Relaxed point defects in Zn8Li16Al16Se39 (P1)

Each is one defect in a periodic cell, named by the atoms that it adds and removes. Nearby atoms may have rearranged, and its site needn't be the most stable one. Unless it was free, the lattice is the bulk crystal's, which may come from another functional.

One Zn vacancy (Al16Li16Se39Zn7), relaxed in r2SCAN+rVV10:
78
Lattice="0.0297 0.0459 -10.9442 0.1567 -12.6885 -21.8334 -12.8434 0.1892 -21.8527" pbc="T T T"
Se -10.878 -11.81 -47.789
Al -11.464 -9.932 -46.412
Zn -8.417 -11.068 -44.155
Se -12.188 -7.943 -42.384
Zn -11.69 -9.508 -40.666
Se -9.519 -9.291 -39.629
Li -8.846 -11.374 -38.171
Al -10.216 -7.395 -38.247
Se -6.852 -10.748 -36.863
Se -12.028 -8.112 -36.904
Se -8.292 -6.774 -36.939
Li -7.578 -8.782 -35.551
Se -9.603 -9.335 -34.201
Se -10.799 -5.432 -34.216
Se -4.394 -12.054 -34.116
Se -5.63 -8.088 -34.12
Se -12.226 -1.64 -34.053
Al -11.493 -3.554 -32.866
Li -10.165 -7.393 -32.818
Li -5.058 -10.094 -32.689
Se -9.629 -2.949 -31.531
Se -2.979 -9.49 -31.4
Se -8.174 -6.862 -31.447
Se -7.097 -10.701 -31.306
Al -2.431 -11.456 -30.177
Al -7.614 -8.743 -30.125
Li -8.942 -4.892 -30.129
Li -3.758 -7.511 -30.048
Zn -10.164 -1.59 -29.698
Se -4.245 -11.94 -28.7
Se -0.564 -10.854 -28.684
Se -5.782 -8.231 -28.687
Se -10.883 -5.613 -28.681
Se -6.912 -4.266 -28.697
Se -12.27 -1.67 -28.676
Li -1.243 -8.742 -27.311
Zn -6.28 -6.268 -27.341
Al -7.573 -2.389 -27.309
Al -12.823 0.15 -27.305
Zn -4.994 -10.095 -27.223
Li -11.588 -3.624 -27.224
Se -9.422 -3.079 -25.974
Se -3.121 -9.431 -25.886
Se -4.379 -5.713 -25.935
Al -3.774 -7.607 -24.569
Al -8.917 -4.932 -24.574
Li -5.04 -3.74 -24.579
Li -10.318 -1.128 -24.589
Li -2.395 -11.337 -24.457
Se -8.26 -0.48 -23.341
Se -1.889 -7.028 -23.187
Se -7.03 -4.427 -23.225
Se -0.355 -10.792 -23.086
Al -1.222 -8.941 -21.926
Al -6.338 -6.267 -21.867
Li -2.487 -4.99 -21.859
Li -7.647 -2.38 -21.884
Se -4.511 -5.588 -20.489
Se -5.641 -1.846 -20.529
Al -5.056 -3.69 -19.159
Al 0.045 -6.243 -19.093
Li -6.391 0.066 -19.125
Se -1.804 -6.849 -17.802
Se -3.185 -3.14 -17.805
Se -8.317 -0.642 -17.708
Zn -3.763 -1.171 -16.504
Zn -2.494 -5.018 -16.366
Se -5.7 -1.788 -15.047
Se -1.846 -0.592 -15.024
Se -0.679 -4.347 -14.943
Li 0.021 -6.334 -13.673
Al -6.409 0.107 -13.685
Al -1.186 -2.498 -13.591
Se -3.127 -3.032 -12.295
Al -3.803 -1.193 -10.929
Se -1.88 -0.497 -9.741
Se -0.456 -4.484 -9.609
Li -1.299 -2.471 -8.346
